Relaxed structures from a DFT study of an O vacancy near the interface of amorphous Al2O3 on amorphous InGa3Zn2O8

They can include metastable forms and reference structures, such as a clean host or a free molecule. Learned potentials proposed many of the starting structures, and made any amorphous part.

A reaction's end (Al52Ga30H2In10O157Zn20, charge +2), relaxed in r2SCAN:
271
Lattice="11 0 0 0 11 0 0 0 25.3497" pbc="T T T"
Ga 8.38 3.905 0.223
O 7.883 9.394 0.232
O 0.302 9.918 0.28
In 2.534 3.91 0.429
Zn 7.569 0.351 0.721
Zn 3.641 0.687 0.69
O 5.622 7.186 0.718
Ga 9.603 9.11 0.926
Ga 5.556 5.23 0.967
Ga 3.458 7.339 1.009
O 5.813 3.202 1.213
O 3.698 5.468 1.175
O 8.967 5.461 1.153
O 1.533 7.735 1.211
In 10.999 6.2 1.257
O 8.994 2.816 1.607
O 3.011 2.3 1.673
Zn 10.935 2.889 1.671
O 3.317 10.104 1.722
O 0.387 1.011 1.759
Zn 1.465 9.711 1.892
O 8.989 10.571 2.147
O 6.271 0.361 2.19
O 0.797 4.467 2.324
O 9.863 7.81 2.32
Ga 6.029 2.106 2.631
Zn 8.306 6.416 2.737
O 6.011 5.498 2.812
O 3.95 7.818 2.785
Ga 10.301 0.411 3.135
O 7.259 7.999 3.105
Zn 8.685 3.683 3.253
Ga 5.632 7.27 3.344
Ga 2.808 2.014 3.445
Ga 3.878 9.866 3.439
In 7.288 10.013 3.462
O 0.373 9.848 3.578
O 4.629 2.549 3.871
Zn 4.744 4.586 3.899
O 0.913 6.713 3.879
O 7.267 2.475 3.953
Ga 10.697 8.092 3.95
O 2.893 0.349 4.126
Ga 1.243 4.807 4.08
O 9.993 1.85 4.293
O 8.716 5.247 4.281
Zn 2.766 7.133 4.277
O 5.426 9.778 4.423
O 1.743 2.938 4.589
O 3.082 5.218 4.685
O 2.949 8.896 5.012
O 8.595 10.697 4.973
Zn 1.606 10.332 5.065
Ga 8.284 1.542 5.211
O 5.194 7.202 5.176
Ga 5.419 2.453 5.58
O 5.838 4.256 5.649
O 10.071 8.065 5.649
O 0.492 4.687 5.828
Zn 10.685 2.896 5.856
Ga 4.601 8.826 5.953
In 7.765 4.986 6.143
O 6.624 1.202 6.174
Zn 4.748 5.874 6.437
O 8.734 2.88 6.513
In 2.412 3.874 6.523
Zn 10.73 6.341 6.558
In 9.083 9.591 6.702
O 0.676 10.346 6.698
O 3.972 2.369 6.761
O 4.473 10.421 7.004
O 7.058 9.181 7.222
Ga 6.25 10.809 7.348
O 9.124 5.796 7.413
O 1.328 7.04 7.44
Zn 1.742 0.665 7.541
O 0.933 2.434 7.453
O 6.289 5.959 7.68
O 4.202 7.986 7.745
Ga 0.89 8.755 7.703
O 3.606 5.055 7.767
O 8.873 0.272 8.126
O 10.154 8.905 8.421
Ga 4.415 1.867 8.475
In 7.986 2.189 8.465
O 6.088 1.097 8.749
Zn 2.808 6.651 8.737
In 6.144 7.799 8.731
Ga 3.836 9.699 8.672
O 3.097 0.693 8.923
Ga 5.421 4.795 8.947
O 2.044 9.377 8.959
Zn 8.829 5.016 9.11
Ga 0.346 2.643 9.22
O 7.114 3.963 9.168
O 9.629 3.171 9.55
O 4.485 3.249 9.672
O 5.408 9.616 9.67
Ga 9.531 7.916 9.803
Ga 9.561 10.928 9.836
O 1.536 3.91 9.856
O 0.184 0.9 9.979
O 4.769 6.231 9.976
O 7.759 7.527 9.969
O 10.053 6.214 10.173
Zn 1.797 10.892 10.301
Zn 6.289 0.123 10.567
O 8.172 0.943 10.654
O 1.992 6.793 10.659
Ga 3.033 3.321 10.784
O 9.826 9.425 10.977
In 0.572 5.324 11.219
Zn 7.924 6.263 11.408
O 2.839 9.756 11.398
O 2.522 1.734 11.583
In 9.062 2.603 11.681
Ga 4.417 6.138 11.785
Ga 2.14 8.174 11.88
O 0.065 3.381 12.133
O 3.55 4.486 12.137
O 8.697 4.692 12.083
O 5.446 0.435 12.333
O 6.149 6.389 12.379
Zn 3.53 0.15 12.516
Ga 0.974 1.651 12.708
Ga 9.834 8.946 12.784
O 3.56 7.413 12.866
O 8.628 7.556 12.907
O 10.144 1.196 13.085
O 7.385 2.826 13.142
O 0.601 8.281 13.056
H 6.205 10.084 13.09
O 0.511 5.651 13.346
O 1.764 0.123 13.503
Ga 6.864 7.633 13.503
Ga 6.204 1.551 13.599
O 6.869 9.53 13.573
Al 8.131 4.336 13.691
Zn 3.458 3.496 13.771
Al 0.195 4.04 13.926
O 1.534 2.828 14.063
Al 0.551 7.062 14.379
O 9.577 9.868 14.38
O 4.843 2.322 14.51
O 9.559 3.813 14.588
Al 3.725 7.48 14.647
H 6.995 0.696 14.68
O 7.484 5.674 14.699
Ga 9.928 0.703 14.845
O 4.131 5.692 15.026
O 5.684 7.538 14.993
O 3.364 9.319 14.995
Al 2.025 10.552 15.111
O 2.058 6.92 15.247
Al 7.384 10.059 15.243
O 10.219 7.337 15.546
Al 5.819 5.762 15.583
O 3.112 3.594 15.823
O 0.739 4.357 15.843
Al 1.557 2.584 15.926
Al 2.504 5.281 15.895
Al 8.585 6.587 15.945
O 8.051 8.424 15.945
O 2.403 1.017 16.041
O 10.76 1.897 16.019
O 0.636 9.84 16.021
Al 9.924 9.092 16.102
O 8.618 0.026 16.194
Al 4.677 2.892 16.184
O 5.891 9.859 16.247
Al 9.909 3.558 16.396
O 5.893 4.164 16.452
Al 4.196 9.539 16.549
Al 6.309 8.174 16.827
O 8.165 2.717 16.895
O 8.989 5.096 16.855
O 6.87 6.435 17.046
O 4.373 7.853 17.132
Al 7.421 4.257 17.364
Al 8.135 1.107 17.562
O 4.497 1.932 17.604
O 2.694 5.486 17.631
O 3.023 10.235 17.564
Al 1.262 9.706 17.741
O 1.678 2.656 17.844
Al 2.832 1.06 17.925
O 10.278 9.151 18.073
O 10.358 3.468 18.206
Al 3.078 7.144 18.182
O 1.544 8.031 18.165
O 6.667 0.537 18.322
Al 1.417 4.426 18.416
O 0.243 5.732 18.537
O 6.92 8.537 18.454
O 1.062 0.271 18.582
O 9.512 0.859 18.626
Al 0.055 1.86 18.591
Al 9.594 5.05 18.938
Al 7.376 6.839 18.915
O 9.128 6.877 18.924
Al 10.909 7.443 18.901
O 7.617 4.795 19.035
Al 5.307 1.543 19.192
Al 6.507 10.041 19.444
Al 9.599 10.255 19.395
O 3.573 0.958 19.638
O 4.846 9.37 19.686
O 3.593 6.86 19.815
O 6.107 2.922 20.101
O 2.034 4.306 20.114
O 6.081 6.451 20.059
O 8.107 10.037 20.244
O 0.63 1.936 20.283
Al 1.124 0.183 20.506
Al 6.252 4.712 20.534
O 5.875 0.478 20.627
O 0.326 7.513 20.623
O 2.241 9.778 20.579
O 9.896 4.76 20.665
Al 5.043 7.856 20.678
Al 3.918 10.502 20.694
O 10.599 10.326 20.795
Al 3.081 5.56 20.874
Al 1.443 3.076 21.284
O 4.499 4.62 21.386
Al 6.704 1.841 21.489
Al 0.162 5.871 21.548
Al 1.855 8.194 21.545
O 6.401 8.592 21.61
O 3.715 8.245 21.909
Al 7.746 9.585 21.93
O 8.381 2.371 21.971
O 7.303 4.907 22.023
O 1.915 6.305 21.953
Al 8.992 4.247 22.148
O 1.149 0.423 22.296
O 2.813 2.478 22.27
O 0.521 4.033 22.398
O 4.052 10.971 22.487
Al 10.758 10.202 22.624
Al 4.257 3.422 22.677
O 9.233 9.078 22.747
O 5.747 2.489 22.84
O 9.885 6.07 22.763
O 7.234 0.121 22.862
O 0.941 8.846 23.042
Al 2.617 0.851 23.07
Al 6.678 5.785 23.45
O 5.103 6.405 23.393
Al 8.569 1.391 23.47
Al 4.313 7.926 23.509
Al 5.503 10.825 23.542
Al 9.347 7.492 23.574
O 10.069 0.506 23.881
O 9.35 3.794 23.941
Al 0.113 4.003 24.081
O 7.676 7.129 24.058
O 5.488 9.16 24.153
O 4.137 3.515 24.433
O 2.194 0.574 24.718
O 2.981 8.022 24.654
Al 5.793 2.626 24.774
O 6.71 4.589 24.824
Al 1.156 8.397 24.793
O 5.21 0.892 24.909
O 7.615 1.945 24.87
O 0.996 5.198 25.007
O 10.37 7.717 25.003
O 0.593 2.623 25.078
Al 6.674 8.212 25.087
Al 0.482 0.776 25.237

A reaction's end (Al52Ga30H2In10O157Zn20, charge +2), relaxed in r2SCAN:
271
Lattice="11 0 0 0 11 0 0 0 25.3497" pbc="T T T"
Ga 8.368 3.908 0.233
O 7.887 9.4 0.222
O 0.3 9.925 0.289
In 2.533 3.907 0.434
Zn 7.582 0.354 0.712
Zn 3.637 0.676 0.674
O 5.611 7.201 0.708
Ga 9.601 9.107 0.929
Ga 5.554 5.244 0.959
Ga 3.45 7.345 1.01
O 5.82 3.205 1.209
O 3.697 5.472 1.169
O 8.96 5.463 1.155
O 1.527 7.737 1.209
In 10.993 6.2 1.253
O 8.975 2.817 1.622
O 3.018 2.291 1.667
Zn 10.92 2.885 1.69
O 3.313 10.11 1.729
O 0.387 1.009 1.766
Zn 1.463 9.708 1.902
O 8.988 10.566 2.144
O 6.272 0.352 2.168
O 0.791 4.466 2.325
O 9.861 7.801 2.32
Ga 6.026 2.092 2.616
O 6.01 5.507 2.802
Zn 8.301 6.405 2.75
O 3.941 7.822 2.788
Ga 10.305 0.391 3.137
O 7.255 7.998 3.101
Zn 8.663 3.668 3.277
Ga 5.626 7.277 3.345
Ga 2.811 1.996 3.44
Ga 3.865 9.863 3.451
In 7.281 10.012 3.456
O 0.37 9.831 3.586
O 4.634 2.532 3.863
Zn 4.752 4.566 3.877
O 0.928 6.71 3.89
O 7.251 2.435 3.969
Ga 10.698 8.076 3.951
O 2.862 0.336 4.134
Ga 1.257 4.804 4.077
O 9.995 1.834 4.284
O 8.712 5.237 4.298
Zn 2.779 7.131 4.3
O 5.42 9.79 4.423
O 1.747 2.93 4.574
O 3.099 5.207 4.675
O 2.947 8.898 5.036
O 8.602 10.67 4.964
Zn 1.589 10.318 5.096
Ga 8.304 1.514 5.22
O 5.178 7.22 5.175
Ga 5.478 2.444 5.557
O 5.873 4.257 5.617
O 10.042 8.009 5.638
Zn 10.709 2.876 5.835
O 0.514 4.669 5.83
Ga 4.607 8.84 5.973
O 6.662 1.192 6.211
In 7.784 4.989 6.179
Zn 4.772 5.846 6.392
O 8.764 2.868 6.504
In 2.437 3.827 6.509
Zn 10.735 6.31 6.546
O 4.032 2.383 6.739
In 9.079 9.543 6.69
O 0.576 10.293 6.687
O 4.505 10.423 7.025
O 7.053 9.139 7.233
O 0.945 2.386 7.426
Ga 6.285 10.789 7.392
O 9.15 5.791 7.463
O 1.31 7.021 7.462
Zn 1.66 0.568 7.61
O 3.625 5.047 7.734
O 6.287 5.977 7.656
Ga 0.843 8.723 7.729
O 4.187 8.006 7.781
O 8.833 0.216 8.107
In 7.982 2.159 8.431
Ga 4.438 1.86 8.451
O 10.102 8.823 8.458
Zn 2.848 6.659 8.681
Ga 3.839 9.725 8.699
O 6.098 1.087 8.768
In 6.134 7.787 8.767
O 3.107 0.713 8.911
Ga 5.402 4.786 8.901
O 2.008 9.475 8.894
O 7.089 3.938 9.068
Zn 8.767 5.01 9.139
Ga 0.332 2.632 9.174
O 9.618 3.162 9.523
O 4.475 3.251 9.65
O 5.425 9.627 9.696
O 1.535 3.897 9.801
Ga 9.458 7.825 9.837
Ga 9.54 10.856 9.807
O 0.146 0.865 9.894
O 4.771 6.225 9.951
O 7.711 7.366 10.023
Zn 1.802 10.957 10.307
O 9.928 6.129 10.396
Zn 6.272 0.155 10.633
O 8.188 0.91 10.639
O 1.987 6.859 10.587
Ga 3.027 3.296 10.753
O 9.776 9.359 10.981
In 0.669 5.332 11.162
O 2.889 9.769 11.318
O 2.418 1.722 11.503
In 9.131 2.532 11.61
Zn 7.925 6.132 11.578
Ga 4.414 6.18 11.751
Ga 2.158 8.213 11.836
O 0.006 3.469 12.109
O 3.467 4.552 12.065
O 5.326 0.883 12.171
O 8.112 4.302 12.156
Zn 3.584 0.174 12.431
O 6.103 6.529 12.4
Ga 1.02 1.596 12.765
Ga 9.852 8.856 12.77
O 3.539 7.433 12.855
O 10.204 1.189 13.036
O 8.592 7.495 12.982
O 0.641 8.272 13.017
O 0.56 5.664 13.296
Ga 6.761 7.924 13.359
O 1.893 0.093 13.478
O 6.965 9.724 13.529
Ga 6.079 1.423 13.741
O 7.791 2.22 13.783
Zn 3.563 3.723 13.773
Al 7.999 4.042 13.866
Al 0.234 4.066 13.865
O 1.551 2.851 14.031
Al 0.621 7.048 14.331
O 5.177 2.889 14.448
O 9.727 9.758 14.395
O 9.615 3.777 14.585
Al 3.744 7.491 14.638
Ga 9.447 1.521 14.7
O 7.468 5.474 14.783
Al 8.034 9.941 14.847
H 5.822 0.51 14.965
O 4.166 5.714 14.999
O 5.761 7.61 15.012
O 3.393 9.284 15.052
Al 2.064 10.538 15.102
O 2.087 6.915 15.248
O 10.277 7.261 15.49
Al 5.844 5.82 15.602
O 8.363 0.374 15.825
O 3.116 3.605 15.785
O 0.758 4.412 15.819
Al 1.562 2.589 15.891
Al 2.505 5.29 15.918
Al 8.61 6.573 15.857
H 5.818 10.634 15.858
O 2.401 1.016 16.019
O 10.727 2.011 16.031
O 8.174 8.51 15.971
O 0.794 9.716 16.045
Al 10.172 8.983 16.069
Al 4.735 3.047 16.188
Al 10.034 3.705 16.454
O 5.726 9.881 16.499
O 5.831 4.34 16.677
Al 4.065 9.364 16.687
Al 6.47 8.26 16.76
O 8.183 2.845 16.881
O 9.075 5.183 16.884
O 6.998 6.525 17.016
O 4.344 7.716 17.163
Al 8.094 1.183 17.426
Al 7.459 4.381 17.375
O 4.521 1.97 17.531
O 3.01 10.259 17.633
O 2.671 5.434 17.656
O 1.686 2.657 17.812
Al 1.292 9.702 17.794
Al 2.858 1.098 17.884
O 10.321 9.153 18.042
Al 3.063 7.064 18.233
O 1.574 8.026 18.224
O 6.686 0.603 18.279
O 10.427 3.529 18.251
O 6.957 8.597 18.432
O 9.492 0.843 18.459
Al 0.048 1.857 18.532
Al 1.375 4.407 18.458
O 1.035 0.282 18.573
O 0.256 5.772 18.576
Al 7.411 6.913 18.93
Al 9.605 5.116 18.998
O 9.157 6.945 19.034
Al 10.934 7.47 18.961
Al 5.325 1.605 19.141
O 7.674 4.866 19.054
Al 9.587 10.287 19.336
Al 6.509 10.101 19.403
O 3.596 1.015 19.59
O 4.858 9.396 19.671
O 3.59 6.85 19.862
O 6.086 6.49 20.032
O 6.128 2.97 20.073
O 2.021 4.312 20.144
O 0.601 1.956 20.248
O 8.104 10.092 20.217
Al 1.105 0.207 20.482
Al 6.261 4.755 20.526
O 5.876 0.523 20.582
O 2.249 9.822 20.569
O 9.923 4.774 20.702
O 0.359 7.533 20.673
Al 5.044 7.884 20.678
Al 3.929 10.557 20.654
O 10.58 10.345 20.754
Al 3.079 5.554 20.918
Al 1.417 3.066 21.29
O 4.511 4.625 21.392
Al 6.707 1.876 21.463
Al 0.185 5.88 21.597
Al 1.876 8.221 21.562
O 6.411 8.607 21.602
O 3.719 8.278 21.913
Al 7.752 9.609 21.9
O 8.382 2.394 21.965
O 7.307 4.935 22.02
O 1.931 6.312 22.005
Al 8.992 4.268 22.165
O 1.127 0.456 22.27
O 2.808 2.478 22.257
O 0.527 4.029 22.424
O 4.057 10.996 22.457
Al 10.75 10.219 22.601
Al 4.254 3.416 22.671
O 9.234 9.089 22.721
O 7.233 0.136 22.839
O 5.75 2.495 22.827
O 9.888 6.079 22.788
O 0.949 8.886 23.045
Al 2.608 0.85 23.05
Al 6.672 5.801 23.449
O 5.098 6.424 23.382
Al 8.564 1.403 23.46
Al 4.309 7.943 23.513
Al 5.504 10.84 23.521
Al 9.337 7.512 23.572
O 10.063 0.512 23.871
O 9.343 3.796 23.952
Al 0.106 3.996 24.1
O 7.669 7.144 24.055
O 5.484 9.179 24.145
O 4.133 3.515 24.427
O 2.186 0.569 24.699
O 2.976 8.037 24.656
Al 5.789 2.63 24.769
O 6.704 4.601 24.82
Al 1.152 8.416 24.794
O 5.201 0.9 24.892
O 7.611 1.949 24.864
O 0.994 5.194 25.015
O 10.367 7.732 24.998
O 0.585 2.618 25.095
Al 6.668 8.229 25.082
Al 0.479 0.775 25.241

A reaction's end (Al52Ga30H2In10O157Zn20, charge +2), relaxed in r2SCAN:
271
Lattice="11 0 0 0 11 0 0 0 25.3497" pbc="T T T"
O 7.889 9.38 0.192
Ga 8.334 3.92 0.28
O 0.303 9.913 0.287
In 2.538 3.889 0.428
O 5.581 7.177 0.603
Zn 7.567 0.323 0.652
Zn 3.642 0.654 0.684
Ga 5.55 5.239 0.945
Ga 9.601 9.098 0.927
Ga 3.448 7.333 1.015
O 8.96 5.488 1.105
O 5.852 3.208 1.187
O 3.693 5.457 1.153
O 1.531 7.732 1.206
In 0.006 6.196 1.257
O 8.998 2.831 1.624
O 3.034 2.276 1.66
Zn 10.941 2.875 1.71
O 3.311 10.081 1.72
O 0.388 0.999 1.776
Zn 1.457 9.697 1.917
O 6.284 0.351 2.136
O 8.995 10.56 2.116
O 0.809 4.466 2.311
O 9.867 7.791 2.313
Ga 6.045 2.088 2.6
Zn 8.299 6.389 2.744
O 6.015 5.524 2.776
O 3.956 7.801 2.78
O 7.252 8.002 3.03
Ga 10.293 0.376 3.153
Zn 8.707 3.625 3.322
Ga 2.83 1.992 3.439
Ga 5.638 7.287 3.371
Ga 3.863 9.853 3.448
In 7.291 10.014 3.434
O 0.373 9.824 3.596
O 4.653 2.531 3.842
Zn 4.772 4.568 3.868
O 0.936 6.71 3.867
O 7.263 2.416 3.959
Ga 10.696 8.068 3.953
O 2.858 0.326 4.12
Ga 1.277 4.804 4.068
O 9.991 1.858 4.27
O 8.711 5.231 4.286
Zn 2.782 7.134 4.304
O 5.434 9.764 4.389
O 1.763 2.938 4.554
O 3.116 5.215 4.657
O 8.646 10.664 4.925
O 2.967 8.9 5.029
Zn 1.602 10.319 5.125
Ga 8.305 1.497 5.231
O 5.207 7.221 5.187
Ga 5.5 2.438 5.541
O 5.889 4.258 5.594
O 10.008 7.978 5.623
O 0.52 4.674 5.81
Zn 10.693 2.894 5.851
Ga 4.633 8.847 5.976
O 6.662 1.157 6.173
In 7.786 4.992 6.184
Zn 4.771 5.837 6.388
O 8.757 2.858 6.506
In 2.439 3.819 6.505
Zn 10.738 6.305 6.55
O 4.051 2.403 6.71
In 9.091 9.537 6.683
O 0.527 10.262 6.675
O 4.534 10.434 7.002
O 7.059 9.129 7.206
O 0.942 2.408 7.417
Ga 6.314 10.789 7.415
O 9.165 5.759 7.461
O 1.311 7.025 7.454
O 6.284 5.982 7.649
Zn 1.523 0.543 7.713
O 3.614 5.059 7.721
O 4.184 8.024 7.779
Ga 0.825 8.712 7.76
O 8.8 0.213 8.086
Ga 4.432 1.87 8.421
In 7.997 2.18 8.467
O 10.085 8.822 8.484
O 6.103 1.123 8.748
Zn 2.853 6.67 8.682
Ga 3.836 9.759 8.67
In 6.131 7.798 8.765
O 3.112 0.721 8.884
Ga 5.411 4.798 8.907
O 1.999 9.518 8.873
O 7.099 3.964 9.078
Ga 0.34 2.686 9.169
Zn 8.758 5.053 9.167
O 9.629 3.191 9.535
O 4.478 3.263 9.62
O 5.444 9.669 9.649
O 0.19 0.851 9.742
O 1.548 3.937 9.798
Ga 9.548 10.878 9.785
O 4.762 6.24 9.946
Ga 9.432 7.863 9.898
O 7.695 7.346 10.025
Zn 1.844 0.002 10.332
O 9.913 6.158 10.427
Zn 6.282 0.187 10.615
O 8.201 0.96 10.596
O 1.958 6.916 10.564
Ga 3.044 3.329 10.739
O 9.725 9.413 11.001
In 0.674 5.382 11.168
O 2.909 9.782 11.315
O 2.443 1.74 11.467
In 9.138 2.56 11.639
Zn 7.925 6.134 11.624
Ga 4.427 6.202 11.755
Ga 2.125 8.248 11.843
O 10.994 3.548 12.094
O 3.511 4.557 12.058
O 5.375 0.884 12.185
O 8.048 4.287 12.182
O 6.104 6.552 12.42
Zn 3.643 0.158 12.45
Ga 1.084 1.62 12.751
O 3.511 7.442 12.84
Ga 9.777 8.99 12.831
O 10.297 1.157 12.868
O 8.594 7.547 12.992
O 0.602 8.354 13.025
O 0.669 5.722 13.309
Ga 6.775 7.935 13.4
O 1.948 0.12 13.475
O 6.877 9.717 13.593
Ga 6.194 1.409 13.735
O 7.94 2.153 13.784
Zn 3.614 3.731 13.774
Al 0.245 4.122 13.834
Al 8.044 4.008 13.901
O 1.569 2.9 13.994
Al 0.615 7.125 14.339
O 9.656 10.002 14.38
O 5.192 2.807 14.462
Ga 9.561 0.99 14.592
O 9.652 4.029 14.569
Al 3.732 7.489 14.615
O 7.436 5.444 14.813
O 4.125 5.681 14.943
H 6.08 0.53 15.016
O 5.708 7.562 15.031
O 3.408 9.296 15.02
Al 2.049 10.525 15.093
Al 7.25 10.07 15.25
O 2.083 6.947 15.276
O 10.226 7.374 15.433
Al 5.801 5.775 15.562
Al 1.538 2.587 15.848
O 3.12 3.581 15.786
Al 8.603 6.613 15.831
O 10.668 1.98 15.86
O 0.785 4.389 15.854
Al 2.494 5.28 15.891
O 8.371 0.265 15.99
O 2.366 1.014 16.001
O 8.082 8.491 15.993
Al 9.981 9.116 15.989
O 0.715 9.743 16.002
Al 4.719 2.992 16.193
Al 9.985 3.699 16.359
O 5.871 9.849 16.455
Al 4.161 9.442 16.61
O 5.785 4.308 16.666
O 8.195 2.941 16.819
O 9.097 5.245 16.903
Al 6.354 8.148 16.903
O 6.944 6.446 17.068
O 4.376 7.779 17.188
Al 7.432 4.475 17.322
H 6.242 0.159 17.425
Al 8.21 1.309 17.4
O 4.482 1.919 17.551
O 2.681 5.455 17.629
O 3.01 10.245 17.56
Al 1.252 9.694 17.728
O 1.666 2.636 17.792
Al 2.809 1.07 17.862
O 6.676 0.717 18.119
O 10.281 9.187 18.05
O 10.431 3.529 18.183
Al 3.05 7.098 18.202
O 1.553 8.045 18.227
Al 1.359 4.418 18.384
O 9.502 0.92 18.512
Al 0.072 1.882 18.546
O 1.033 0.268 18.554
O 0.263 5.793 18.562
O 6.916 8.498 18.551
Al 9.615 5.113 18.919
Al 10.904 7.49 18.948
O 7.65 4.832 19.05
Al 7.403 6.817 19
O 9.143 6.926 19.063
Al 5.252 1.584 19.186
Al 9.583 10.322 19.332
O 3.526 0.981 19.605
O 4.721 9.285 19.659
O 3.557 6.797 19.839
Al 6.448 9.758 19.77
O 6.144 2.864 20.119
O 1.992 4.273 20.096
O 6.062 6.415 20.103
O 8.12 10.171 20.237
O 0.592 1.933 20.25
Al 1.095 0.187 20.468
O 5.841 0.419 20.483
Al 6.254 4.658 20.533
O 9.928 4.771 20.642
O 2.199 9.78 20.577
Al 3.862 10.5 20.632
O 0.319 7.525 20.679
Al 4.947 7.771 20.675
O 10.567 10.348 20.765
Al 3.049 5.49 20.877
Al 1.413 3.047 21.27
O 4.486 4.558 21.355
O 6.44 8.717 21.36
Al 6.748 1.7 21.527
Al 0.161 5.863 21.549
Al 1.839 8.195 21.558
O 8.419 2.384 21.938
O 3.687 8.246 21.919
Al 7.795 9.666 21.936
O 7.325 4.886 22.008
O 1.907 6.264 21.969
Al 9.014 4.245 22.089
O 1.126 0.45 22.262
O 2.791 2.473 22.264
O 0.477 3.979 22.398
O 4.031 10.979 22.428
Al 10.756 10.239 22.609
O 7.113 0.143 22.735
Al 4.26 3.377 22.657
O 5.75 2.453 22.819
O 9.877 6.004 22.798
O 9.242 9.096 22.753
Al 2.599 0.841 23.045
O 0.937 8.874 23.048
O 5.133 6.432 23.226
Al 6.687 5.781 23.409
Al 4.294 7.904 23.511
Al 5.473 10.832 23.495
Al 8.821 1.777 23.572
Al 9.36 7.484 23.561
O 10.106 0.577 23.904
O 9.358 3.622 23.94
O 7.669 7.15 23.983
Al 0.132 3.986 24.09
O 5.509 9.145 24.054
O 4.149 3.507 24.415
O 2.198 0.551 24.697
Al 5.79 2.598 24.75
O 2.974 8.01 24.651
O 6.72 4.615 24.797
Al 1.152 8.409 24.797
O 5.198 0.869 24.888
O 7.607 1.952 24.862
O 0.993 5.197 24.995
O 10.373 7.714 24.989
Al 6.675 8.216 25.039
O 0.628 2.623 25.104
Al 0.504 0.767 25.264
